Relaxed point defects in Ti4GeN2 (Cmcm)

Each is one defect in a periodic cell, named by the atoms that it adds and removes. Nearby atoms may have rearranged, and its site needn't be the most stable one. Unless it was free, the lattice is the bulk crystal's, which may come from another functional.

One interstitial He atom (Ge10HeN20Ti40), relaxed in r2SCAN with the lattice free:
71
Lattice="7.9654 -5.0985 -0.0086 7.9654 5.0985 0.0086 0 0.0178 10.6826" pbc="T T T"
Ti 7.971 -5.085 -0.008
Ti 3.189 -0.005 0.003
Ti 6.371 0.013 0.001
Ti 9.483 0.066 0.162
Ti 12.825 0.066 0.162
N 4.784 -1.362 0.641
N 7.962 -1.368 0.646
N 9.558 3.737 0.65
N 11.154 -1.398 0.725
N 6.38 3.731 0.654
Ti 6.376 -2.629 1.102
Ti 9.564 -2.649 1.097
Ti 4.778 2.45 1.105
Ti 7.966 2.47 1.111
Ti 11.154 2.476 1.122
Ge 7.965 -3.977 2.659
Ti 7.967 -0.851 2.666
Ti 14.341 -0.851 2.666
Ti 1.589 -0.844 2.659
Ti 4.788 -0.844 2.659
Ti 11.154 -0.842 2.688
Ge 3.189 1.109 2.673
Ge 6.377 1.122 2.668
Ge 9.56 1.126 2.669
Ge 12.748 1.126 2.669
Ti 6.377 -2.632 4.214
Ti 9.565 -2.643 4.211
Ti 4.778 2.456 4.219
Ti 7.966 2.467 4.222
Ti 11.154 2.473 4.228
N 4.782 -1.358 4.668
N 7.972 -1.366 4.673
N 11.154 -1.368 4.684
N 6.37 3.733 4.682
N 9.56 3.741 4.677
Ti 3.189 0.009 5.326
Ti 6.375 0.001 5.327
Ti 9.543 -0.003 5.329
Ti 12.765 -0.003 5.329
Ti 7.968 5.1 5.335
N 6.366 -3.73 5.974
N 9.564 -3.732 5.968
N 4.778 1.367 5.977
N 7.976 1.368 5.983
N 11.154 1.384 5.974
Ti 7.961 -2.468 6.411
Ti 4.787 -2.44 6.428
Ti 11.154 -2.436 6.443
Ti 6.382 2.631 6.419
Ti 9.556 2.659 6.436
Ge 9.502 -1.12 7.889
Ge 12.806 -1.12 7.889
Ti 11.154 0.904 7.948
Ge 3.189 -1.109 7.999
Ge 6.378 -1.107 7.997
Ti 1.593 0.861 7.995
Ti 4.784 0.861 7.995
Ti 7.972 0.876 8.01
Ti 14.336 0.876 8.01
Ge 7.964 3.991 8.005
Ti 11.154 -2.491 9.534
He 11.154 -0.65 9.514
Ti 4.778 -2.436 9.568
Ti 7.971 -2.431 9.562
Ti 6.371 2.667 9.571
Ti 9.564 2.662 9.576
N 6.375 -3.707 10.019
N 9.558 -3.714 10.008
N 4.785 1.384 10.016
N 7.967 1.391 10.028
N 11.154 1.402 10.031

One interstitial H atom (Ge10HN20Ti40), relaxed in r2SCAN with the lattice free:
71
Lattice="7.9708 -5.0963 0 7.9708 5.0963 0 0 0 10.6282" pbc="T T T"
N 4.782 -1.365 0.619
N 7.97 -1.362 0.621
N 11.153 -1.362 0.621
N 6.371 3.731 0.619
N 9.562 3.732 0.618
Ti 9.562 -2.657 1.064
Ti 6.379 -2.636 1.075
Ti 4.773 2.461 1.075
Ti 7.966 2.462 1.073
Ti 11.157 2.462 1.073
Ge 7.956 -4.005 2.629
H 9.562 -1.683 2.629
Ti 1.591 -0.851 2.629
Ti 4.787 -0.855 2.629
Ti 14.336 -0.855 2.629
Ti 7.941 -0.819 2.629
Ti 11.182 -0.819 2.629
Ge 3.197 1.091 2.629
Ge 6.361 1.134 2.629
Ge 9.562 1.134 2.629
Ge 12.762 1.134 2.629
Ti 9.562 -2.657 4.193
Ti 6.379 -2.636 4.183
Ti 4.773 2.461 4.183
Ti 7.966 2.462 4.185
Ti 11.157 2.462 4.185
N 4.782 -1.365 4.639
N 7.97 -1.362 4.637
N 11.153 -1.362 4.637
N 6.371 3.731 4.639
N 9.562 3.732 4.639
Ti 7.966 -5.094 5.284
Ti 3.186 0.002 5.284
Ti 6.373 0.005 5.282
Ti 9.562 0.012 5.313
Ti 12.75 0.005 5.282
N 6.374 -3.727 5.935
N 9.562 -3.734 5.946
N 4.778 1.37 5.935
N 7.964 1.372 5.935
N 11.159 1.372 5.935
Ti 4.781 -2.456 6.391
Ti 7.97 -2.455 6.39
Ti 11.153 -2.455 6.39
Ti 6.371 2.641 6.391
Ti 9.562 2.644 6.393
Ge 3.188 -1.113 7.943
Ge 6.375 -1.11 7.943
Ge 9.562 -1.106 7.943
Ge 12.748 -1.11 7.943
Ti 1.591 0.845 7.943
Ti 4.779 0.852 7.943
Ti 7.967 0.856 7.943
Ti 11.156 0.856 7.943
Ti 14.344 0.852 7.943
Ge 7.964 3.984 7.943
Ti 4.781 -2.456 9.495
Ti 7.97 -2.455 9.496
Ti 11.153 -2.455 9.496
Ti 6.371 2.641 9.495
Ti 9.562 2.644 9.493
N 9.562 -3.734 9.939
N 6.374 -3.727 9.951
N 4.778 1.37 9.951
N 7.964 1.372 9.951
N 11.159 1.372 9.951
Ti 7.966 -5.094 10.602
Ti 3.186 0.002 10.602
Ti 6.373 0.005 10.604
Ti 9.562 0.012 10.572
Ti 12.75 0.005 10.604

One interstitial F atom (FGe10N20Ti40), relaxed in r2SCAN with the lattice free:
71
Lattice="7.9743 -5.126 0 7.9743 5.126 0 0 0 10.6471" pbc="T T T"
Ti 6.393 -0.006 0.001
Ti 7.965 5.12 0.001
Ti 3.192 0.011 0.067
N 4.797 -1.381 0.651
N 7.987 -1.378 0.651
N 11.166 -1.333 0.703
N 6.371 3.748 0.651
N 9.56 3.746 0.651
Ti 6.395 -2.653 1.103
Ti 9.583 -2.649 1.119
Ti 4.775 2.477 1.119
Ti 7.963 2.473 1.103
Ti 11.166 2.475 1.106
Ge 7.983 -4.011 2.658
Ti 1.592 -0.865 2.658
Ti 4.792 -0.865 2.658
Ti 7.977 -0.851 2.658
Ti 14.355 -0.851 2.658
Ti 11.166 -0.809 2.658
Ge 3.192 1.096 2.658
Ge 6.375 1.115 2.658
Ge 9.558 1.137 2.658
Ge 12.775 1.137 2.658
Ti 6.395 -2.653 4.214
Ti 9.583 -2.649 4.198
Ti 4.775 2.477 4.198
Ti 7.963 2.473 4.214
Ti 11.166 2.475 4.211
N 11.166 -1.333 4.614
N 4.797 -1.381 4.666
N 7.987 -1.378 4.666
N 6.371 3.748 4.666
N 9.56 3.746 4.666
Ti 3.192 0.011 5.25
Ti 6.393 -0.006 5.315
Ti 9.563 0.02 5.318
Ti 12.769 0.02 5.318
Ti 7.965 5.12 5.315
N 9.581 -3.783 5.965
N 6.393 -3.747 5.96
N 4.777 1.343 5.965
N 7.965 1.38 5.96
N 11.166 1.391 5.962
Ti 11.166 -2.368 6.345
Ti 4.803 -2.464 6.418
Ti 8.032 -2.487 6.418
Ti 6.325 2.639 6.418
Ti 9.555 2.662 6.418
Ge 3.192 -1.191 7.982
Ge 6.468 -1.21 7.982
Ge 9.55 -1.037 7.982
Ge 12.782 -1.037 7.982
Ti 1.449 0.698 7.982
Ti 4.935 0.698 7.982
Ti 7.948 0.905 7.982
Ti 11.166 0.898 7.982
Ti 14.384 0.905 7.982
F 3.192 1.632 7.982
Ge 7.89 3.916 7.982
Ti 4.803 -2.464 9.546
Ti 8.032 -2.487 9.546
Ti 6.325 2.639 9.546
Ti 9.555 2.662 9.546
Ti 11.166 -2.368 9.619
N 9.581 -3.783 9.999
N 6.393 -3.746 10.004
N 4.777 1.343 9.999
N 7.965 1.38 10.004
N 11.166 1.391 10.002
Ti 9.563 0.02 10.646
Ti 12.769 0.02 10.646

One interstitial O atom (Ge10N20OTi40), relaxed in r2SCAN with the lattice free:
71
Lattice="7.9535 -5.1261 0 7.9535 5.1261 0 0 0 10.6699" pbc="T T T"
Ti 7.967 5.116 0.077
N 4.795 -1.393 0.63
N 11.138 -1.393 0.63
N 6.368 3.725 0.632
N 9.566 3.725 0.632
N 7.967 -1.358 0.676
Ti 6.39 -2.664 1.104
Ti 9.543 -2.664 1.104
Ti 7.967 2.449 1.087
Ti 4.77 2.455 1.085
Ti 11.164 2.455 1.085
Ge 7.967 -4.053 2.643
Ti 1.612 -0.893 2.643
Ti 4.787 -0.87 2.643
Ti 11.147 -0.87 2.643
Ti 14.322 -0.893 2.643
Ti 7.967 -0.821 2.643
Ge 3.186 1.098 2.643
Ge 6.36 1.121 2.643
Ge 9.573 1.121 2.643
Ge 12.748 1.098 2.643
Ti 6.39 -2.664 4.182
Ti 9.543 -2.664 4.182
Ti 7.967 2.449 4.199
Ti 4.77 2.455 4.202
Ti 11.164 2.455 4.202
N 7.967 -1.358 4.61
N 4.795 -1.393 4.656
N 11.138 -1.393 4.656
N 6.368 3.725 4.655
N 9.566 3.725 4.655
Ti 7.967 5.116 5.209
Ti 3.202 -0.019 5.303
Ti 6.368 0.001 5.313
Ti 9.566 0.001 5.313
Ti 12.732 -0.019 5.303
N 6.375 -3.799 5.928
N 9.559 -3.799 5.928
N 4.768 1.363 5.955
N 7.967 1.369 5.955
N 11.166 1.363 5.955
Ti 4.838 -2.496 6.412
Ti 11.096 -2.496 6.412
Ti 7.967 -2.432 6.377
Ti 6.357 2.644 6.407
Ti 9.577 2.644 6.407
O 7.967 -3.475 7.978
Ge 3.266 -1.205 7.978
Ge 12.668 -1.205 7.978
Ge 6.341 -1.042 7.978
Ge 9.592 -1.042 7.978
Ti 1.662 0.728 7.978
Ti 14.272 0.728 7.978
Ti 4.75 0.896 7.978
Ti 7.967 0.887 7.978
Ti 11.184 0.896 7.978
Ge 7.967 3.887 7.978
Ti 4.838 -2.496 9.545
Ti 11.096 -2.496 9.545
Ti 6.357 2.644 9.549
Ti 9.577 2.644 9.549
Ti 7.967 -2.432 9.58
N 6.375 -3.799 10.028
N 9.559 -3.799 10.028
N 4.768 1.363 10.002
N 7.967 1.369 10.001
N 11.166 1.363 10.002
Ti 6.368 0.001 10.644
Ti 9.566 0.001 10.644
Ti 3.202 -0.019 10.654
Ti 12.732 -0.019 10.654

One interstitial Li atom (Ge10LiN20Ti40), relaxed in r2SCAN with the lattice free:
71
Lattice="8.006 -5.111 0.003 8.006 5.111 -0.003 0 -0.0062 10.6446" pbc="T T T"
Ti 3.203 -0.055 0.016
Ti 0.022 -0.005 0.005
Ti 6.385 -0.005 0.005
Ti 9.403 0.061 0.198
Ti 13.016 0.061 0.198
N 11.209 -1.39 0.614
N 4.806 -1.39 0.663
N 7.982 -1.391 0.664
N 6.431 3.72 0.661
N 9.607 3.721 0.66
Ti 9.608 -2.664 1.103
Ti 6.409 -2.644 1.128
Ti 4.805 2.447 1.1
Ti 11.209 2.448 1.116
Ti 8.004 2.467 1.125
Ti 11.209 -0.857 2.641
Ge 8.009 -3.995 2.68
Ti 8 -0.86 2.685
Ti 14.419 -0.86 2.685
Ti 1.598 -0.845 2.663
Ti 4.809 -0.845 2.663
Ge 3.203 1.113 2.662
Ge 6.404 1.116 2.677
Ge 9.602 1.112 2.673
Ge 12.817 1.112 2.673
Ti 9.616 -2.651 4.216
Ti 6.415 -2.644 4.219
Ti 4.797 2.46 4.214
Ti 7.998 2.467 4.216
Ti 11.209 2.485 4.198
N 4.809 -1.368 4.659
N 8.019 -1.377 4.685
N 11.209 -1.373 4.664
N 6.394 3.734 4.682
N 9.604 3.743 4.656
Ti 8.005 -5.112 5.325
Ti 3.203 0.002 5.302
Ti 6.408 -0.001 5.322
Ti 9.612 -0.011 5.322
Ti 12.807 -0.011 5.322
N 11.209 1.401 5.905
N 9.609 -3.754 5.972
N 6.412 -3.742 5.972
N 4.804 1.357 5.969
N 8.001 1.369 5.969
Ti 8.023 -2.476 6.429
Ti 11.209 -2.482 6.428
Ti 4.826 -2.449 6.408
Ti 6.39 2.635 6.426
Ti 9.587 2.662 6.405
Ti 11.209 0.975 7.865
Ge 3.203 -1.159 7.981
Ge 6.421 -1.139 7.99
Ge 9.611 -1.119 7.955
Ge 12.808 -1.119 7.955
Ti 1.593 0.8 7.964
Ti 4.814 0.8 7.964
Ti 8.008 0.849 7.974
Ti 14.411 0.849 7.974
Ge 7.992 3.972 7.987
Ti 11.209 -2.698 9.529
Ti 4.811 -2.47 9.547
Ti 8 -2.487 9.545
Ti 6.413 2.624 9.542
Ti 9.602 2.641 9.544
Li 11.209 -0.461 9.63
N 9.575 -3.796 10.006
N 6.422 -3.747 10.001
N 4.838 1.315 10.003
N 7.991 1.364 9.998
N 11.209 1.355 9.975

One interstitial C atom (CGe10N20Ti40), relaxed in r2SCAN with the lattice free:
71
Lattice="7.9328 -5.1597 0 7.9329 5.1597 0 0 0 10.6116" pbc="T T T"
Ti 3.169 -0.016 0.002
Ti 6.349 -0.005 0.009
Ti 9.51 0.036 0.002
Ti 12.67 -0.005 0.009
Ti 7.918 5.144 0.002
N 7.935 -1.388 0.633
N 11.085 -1.388 0.633
N 4.771 -1.395 0.654
N 9.51 3.747 0.666
N 6.316 3.765 0.654
Ti 6.37 -2.681 1.097
Ti 9.51 -2.671 1.1
Ti 4.717 2.479 1.097
Ti 7.902 2.484 1.111
Ti 11.118 2.484 1.111
Ge 7.934 -4.058 2.65
Ti 1.577 -0.891 2.65
Ti 4.764 -0.865 2.65
Ti 7.931 -0.86 2.65
Ti 11.089 -0.86 2.65
Ti 14.256 -0.865 2.65
Ge 3.152 1.102 2.65
Ge 6.325 1.112 2.65
Ge 9.51 1.119 2.65
Ge 12.695 1.112 2.65
Ti 6.37 -2.681 4.202
Ti 9.51 -2.671 4.199
Ti 4.717 2.479 4.202
Ti 7.902 2.484 4.189
Ti 11.118 2.484 4.189
N 4.771 -1.395 4.645
N 9.51 3.747 4.633
N 6.316 3.765 4.645
N 7.935 -1.388 4.667
N 11.085 -1.388 4.667
Ti 3.169 -0.016 5.297
Ti 6.349 -0.005 5.291
Ti 9.51 0.036 5.297
Ti 12.67 -0.005 5.291
Ti 7.918 5.144 5.297
N 9.51 -3.904 5.837
N 7.902 1.406 5.929
N 11.118 1.405 5.929
N 6.378 -3.784 5.958
N 4.709 1.376 5.958
Ti 4.812 -2.486 6.391
Ti 6.275 2.674 6.391
Ti 9.51 2.679 6.391
Ti 8.015 -2.507 6.461
Ti 11.005 -2.507 6.461
C 9.51 -2.564 7.955
Ge 3.218 -1.223 7.955
Ge 6.382 -1.109 7.955
Ge 12.637 -1.109 7.955
Ge 9.51 -0.722 7.955
Ti 1.577 0.647 7.955
Ti 4.74 0.822 7.955
Ti 14.279 0.822 7.955
Ti 7.829 0.989 7.955
Ti 11.191 0.989 7.955
Ge 7.868 3.937 7.955
Ti 8.015 -2.507 9.45
Ti 11.005 -2.507 9.45
Ti 4.812 -2.486 9.52
Ti 6.275 2.674 9.52
Ti 9.51 2.679 9.52
N 6.378 -3.784 9.953
N 4.709 1.376 9.953
N 7.902 1.406 9.982
N 11.118 1.406 9.982
N 9.51 -3.904 10.073

One interstitial Co atom (CoGe10N20Ti40), relaxed in r2SCAN with the lattice free:
71
Lattice="7.988 -5.1212 -0.0194 7.9864 5.1187 -0.0128 -0.0217 0.0069 10.6961" pbc="T T T"
Ti 3.213 -0.052 0.032
Ti 6.354 0 0.013
Ti 12.888 0.005 -0.006
Ti 9.233 0.09 0.372
N 11.204 -1.403 0.604
N 6.395 3.755 0.647
N 4.789 -1.395 0.656
N 7.93 -1.411 0.674
N 9.589 3.745 0.652
Ti 6.377 -2.665 1.1
Ti 9.605 -2.675 1.088
Ti 4.816 2.455 1.107
Ti 7.985 2.52 1.131
Ti 11.171 2.453 1.107
Ti 11.164 -0.869 2.644
Ge 7.982 -3.995 2.657
Ti 4.804 -0.851 2.663
Ti 7.965 -0.911 2.717
Ti 14.371 -0.854 2.663
Ti 1.596 -0.834 2.676
Ge 3.208 1.117 2.664
Ge 6.405 1.114 2.679
Ge 9.562 1.133 2.722
Ge 12.77 1.101 2.651
Ti 6.385 -2.662 4.22
Ti 9.591 -2.682 4.208
Ti 4.799 2.462 4.227
Ti 7.974 2.49 4.246
Ti 11.186 2.498 4.198
N 4.803 -1.367 4.663
N 7.999 -1.4 4.703
N 11.181 -1.387 4.656
N 6.37 3.75 4.696
N 9.584 3.755 4.664
Ti 3.203 -0.009 5.315
Ti 9.591 -0.016 5.322
Ti 12.771 0.003 5.33
Ti 7.976 5.114 5.338
Ti 6.405 0.004 5.353
N 11.183 1.412 5.897
N 6.383 -3.755 5.983
N 9.58 -3.779 5.959
N 4.827 1.352 5.992
N 7.982 1.376 6.005
Ti 7.983 -2.503 6.426
Ti 11.202 -2.536 6.383
Ti 4.828 -2.428 6.422
Ti 9.566 2.674 6.418
Ti 6.38 2.658 6.464
Ge 9.613 -1.183 7.81
Ti 11.221 1.043 7.893
Ge 3.195 -1.151 8.007
Ge 6.426 -1.119 7.997
Ge 12.709 -1.099 8.016
Ti 1.587 0.829 7.997
Ti 4.812 0.81 7.995
Ti 8.043 0.838 8.024
Ti 14.364 0.854 7.991
Ge 7.978 3.991 8.026
Ti 11.203 -2.649 9.556
Ti 8.004 -2.452 9.563
Ti 4.821 -2.437 9.572
Co 10.639 -0.4 9.611
Ti 6.377 2.646 9.57
Ti 9.58 2.635 9.594
N 9.562 -3.768 10.013
N 6.401 -3.738 10.022
N 4.823 1.318 10.045
N 11.24 1.416 9.997
N 7.925 1.38 10.079
Ti -0.005 0.008 10.678

One interstitial P atom (Ge10N20PTi40), relaxed in r2SCAN with the lattice free:
71
Lattice="7.9979 -5.1548 -0.0082 7.9964 5.1524 0.0137 0.0037 0.0231 10.7297" pbc="T T T"
Ti 3.232 -0.039 0.046
Ti 6.411 -0.008 0.029
Ti 8.014 5.127 0.055
N 8.008 -1.372 0.64
N 11.223 -1.392 0.568
N 4.841 -1.402 0.69
N 6.395 3.757 0.689
N 9.622 3.752 0.699
Ti 9.625 -2.752 1.142
Ti 6.469 -2.67 1.136
Ti 4.772 2.458 1.137
Ti 7.996 2.49 1.134
Ti 11.24 2.459 1.145
Ti 11.196 -0.678 2.459
Ge 7.954 -4.164 2.684
N 9.635 -1.694 2.72
Ti 1.626 -0.913 2.712
Ti 4.863 -0.922 2.715
Ti 14.368 -0.931 2.704
Ti 8.029 -0.774 2.693
Ge 3.269 1.013 2.712
Ge 6.389 1.161 2.694
Ge 12.897 1.197 2.735
Ge 9.592 1.272 2.725
Ti 9.51 -2.829 4.249
Ti 6.471 -2.662 4.295
Ti 4.87 2.384 4.288
Ti 8 2.495 4.315
Ti 11.245 2.485 4.33
N 4.846 -1.387 4.756
N 7.983 -1.356 4.8
P 11.223 -1.224 4.767
N 6.424 3.765 4.763
N 9.621 3.76 4.769
Ti 3.229 -0.033 5.401
Ti 6.399 -0.002 5.419
Ti 8.039 5.136 5.423
Ti 13.039 0.075 5.511
Ti 9.427 0.068 5.598
N 9.61 -3.804 6.112
N 6.477 -3.722 6.089
N 4.824 1.366 6.082
N 7.968 1.442 6.094
N 11.227 1.474 6.115
Ti 4.845 -2.439 6.536
Ti 6.397 2.677 6.548
Ti 9.619 2.721 6.548
Ti 11.204 -2.593 6.634
Ti 8.046 -2.483 6.556
Ge 3.24 -1.13 8.099
Ge 6.452 -1.116 8.106
Ge 9.616 -1.057 8.095
Ge 12.818 -1.08 8.094
Ti 1.608 0.779 8.11
Ti 4.837 0.827 8.108
Ti 8.007 0.917 8.115
Ti 11.231 0.918 8.095
Ti 14.438 0.892 8.124
Ge 7.991 4.015 8.118
Ti 8.045 -2.484 9.634
Ti 11.207 -2.495 9.605
Ti 4.841 -2.462 9.655
Ti 6.399 2.677 9.663
Ti 9.625 2.704 9.665
N 9.627 -3.788 10.06
N 6.437 -3.749 10.116
N 4.81 1.389 10.105
N 8.012 1.415 10.123
N 11.229 1.418 10.103
Ti 9.599 0.02 10.616
Ti 12.845 0.019 10.716

One interstitial Al atom (AlGe10N20Ti40), relaxed in r2SCAN with the lattice free:
71
Lattice="7.9947 -5.1718 -0.0321 7.9821 5.1522 -0.0161 -0.0323 0.0168 10.7385" pbc="T T T"
Ti 3.205 -0.029 0.124
Ti 15.88 0 0.077
N 4.783 -1.416 0.588
N 7.97 -1.367 0.605
N 11.142 -1.374 0.571
N 9.544 3.729 0.638
N 6.334 3.753 0.584
Ti 11.153 2.446 1.042
Ti 4.723 2.505 1.048
Ti 7.937 2.47 1.05
Ti 6.398 -2.662 1.064
Ti 9.568 -2.62 1.114
Ge 7.986 -4.058 2.638
Ti 1.567 -0.89 2.637
Ti 4.773 -0.903 2.589
Ti 14.342 -0.879 2.561
Ti 7.943 -0.812 2.616
Ti 11.174 -0.791 2.582
Ge 3.165 1.102 2.629
Ge 6.327 1.131 2.597
Ge 9.543 1.127 2.602
Ge 12.783 1.138 2.587
Ti 11.147 2.43 4.147
Ti 4.752 2.508 4.143
Ti 6.392 -2.676 4.167
Ti 9.589 -2.58 4.158
Ti 7.949 2.467 4.153
N 4.814 -1.429 4.612
N 7.952 -1.337 4.625
N 11.187 -1.314 4.572
N 9.564 3.72 4.594
N 6.338 3.764 4.618
Ti 3.36 -0.084 5.032
Ti 15.774 -0.082 5.207
Ti 12.763 0.05 5.241
Ti 6.361 0.033 5.276
Ti 9.547 0.062 5.294
N 4.792 1.387 5.909
N 7.933 1.409 5.932
N 11.147 1.409 5.934
N 6.353 -3.748 5.964
Al 9.64 -3.917 6.289
Ti 4.769 -2.477 6.403
Ti 7.79 -2.283 6.415
Ti 11.394 -2.201 6.402
Ti 6.319 2.677 6.398
Ti 9.531 2.726 6.388
N 2.805 1.653 7.761
Ge 3.205 -1.294 8.012
Ge 6.318 -1.075 8.046
Ge 9.478 -1.009 7.978
Ge 12.82 -0.978 8.038
Ti 4.633 0.824 7.98
Ti 7.894 0.943 7.985
Ti 11.143 0.913 7.976
Ti 14.44 0.925 7.987
Ge 7.832 3.906 7.958
Ti 1.512 0.48 8.602
Ti 11.063 -2.478 9.487
Ti 4.782 -2.512 9.602
Ti 7.966 -2.434 9.58
Ti 6.262 2.637 9.581
Ti 9.513 2.707 9.586
N 6.364 -3.76 10.044
N 4.684 1.384 10.028
N 7.903 1.408 10.019
N 11.123 1.391 10.011
N 9.52 -3.735 10.24
Ti 6.325 0.006 10.683
Ti 12.724 0 10.651
Ti 9.511 0.057 10.652

One interstitial B atom (BGe10N20Ti40), relaxed in r2SCAN with the lattice free:
71
Lattice="7.9644 -5.1121 -0.0126 7.979 5.1349 -0.033 -0.0305 -0.0214 10.7044" pbc="T T T"
Ti 0.014 0.005 0.008
Ti 3.219 -0.004 -0.005
Ti 6.424 -0.001 -0.006
Ti 9.58 0.022 -0.015
N 11.194 -1.4 0.532
N 6.38 3.758 0.622
N 9.595 3.778 0.598
N 4.833 -1.359 0.655
N 8.009 -1.357 0.673
Ti 7.979 2.515 1.043
Ti 11.204 2.503 1.039
Ti 9.587 -2.68 1.06
Ti 6.432 -2.624 1.116
Ti 4.823 2.429 1.07
Ti 11.235 -0.776 2.437
Ge 9.581 1.291 2.537
Ge 7.973 -4.027 2.643
Ti 14.349 -0.859 2.636
Ge 12.789 1.159 2.619
Ti 1.605 -0.889 2.667
Ti 4.807 -0.868 2.673
Ge 3.2 1.107 2.659
Ge 6.438 1.073 2.655
Ti 8.142 -0.857 2.769
N 9.96 -0.909 3.854
Ti 6.356 -2.696 4.244
Ti 4.835 2.414 4.202
Ti 7.989 2.44 4.224
Ti 11.171 2.46 4.214
Ti 9.492 -2.801 4.276
B 11.117 -1.351 4.645
N 4.782 -1.396 4.698
N 6.384 3.729 4.66
N 9.57 3.728 4.669
N 7.81 -1.459 4.801
Ti 3.186 -0.057 5.366
Ti 6.352 -0.03 5.354
Ti 12.813 0.014 5.391
Ti 7.965 5.069 5.357
Ti 9.449 -0.028 5.544
N 6.364 -3.769 6.023
N 4.78 1.345 5.994
N 7.958 1.384 6.014
N 11.148 1.38 5.985
N 9.542 -3.815 6.052
Ti 6.362 2.645 6.443
Ti 9.572 2.674 6.448
Ti 4.767 -2.48 6.477
Ti 7.961 -2.522 6.508
Ti 11.14 -2.535 6.498
Ge 3.195 -1.145 8.035
Ge 6.383 -1.137 8.034
Ge 9.553 -1.114 8.033
Ge 12.742 -1.112 7.998
Ti 4.796 0.813 8.012
Ti 7.959 0.87 8.032
Ti 11.159 0.869 8.008
Ti 14.336 0.85 8.018
Ge 7.949 3.977 8.006
Ti 1.578 0.775 8.051
Ti 11.152 -2.507 9.534
Ti 4.792 -2.474 9.597
Ti 7.963 -2.484 9.59
Ti 6.359 2.63 9.562
Ti 9.567 2.662 9.556
N 9.557 -3.767 10.027
N 4.781 1.34 10.017
N 7.974 1.375 10.03
N 11.161 1.382 10.005
N 6.372 -3.757 10.059
Ti 12.767 -0.001 10.641
